Relaxed crystal structures

BaEuO2 (R-3m), relaxed in r2SCAN:
{"group": "R-3m", "cell": {"a": 3.698, "c": 18.541}, "sites": [["Ba", "3a", 0, 0, 0], ["Eu", "3b", 0, 0, 0.5], ["O", "6c", 0, 0, 0.2396]]}

Ba3Ti3O8 (Cmcm), no spin, relaxed in r2SCAN:
{"group": "Cmcm", "cell": {"a": 5.702, "b": 10.016, "c": 14.013}, "sites": [["Ba", "4c", 0, 0.0016, 0.25], ["Ba", "8f", 0, 0.3315, 0.0925], ["Ti", "4a", 0, 0, 0], ["Ti", "8f", 0, 0.3284, 0.8495], ["O", "8g", 0.2756, 0.2315, 0.25], ["O", "8f", 0, 0.8312, 0.078], ["O", "16h", 0.2491, 0.577, 0.084]]}

BaMn2O3 (Immm), relaxed in PBEsol:
{"group": "Immm", "cell": {"a": 3.44, "b": 4.367, "c": 10.653}, "sites": [["Ba", "2a", 0, 0, 0], ["Mn", "4i", 0, 0, 0.3137], ["O", "2c", 0.5, 0.5, 0], ["O", "4j", 0.5, 0, 0.2059]]}
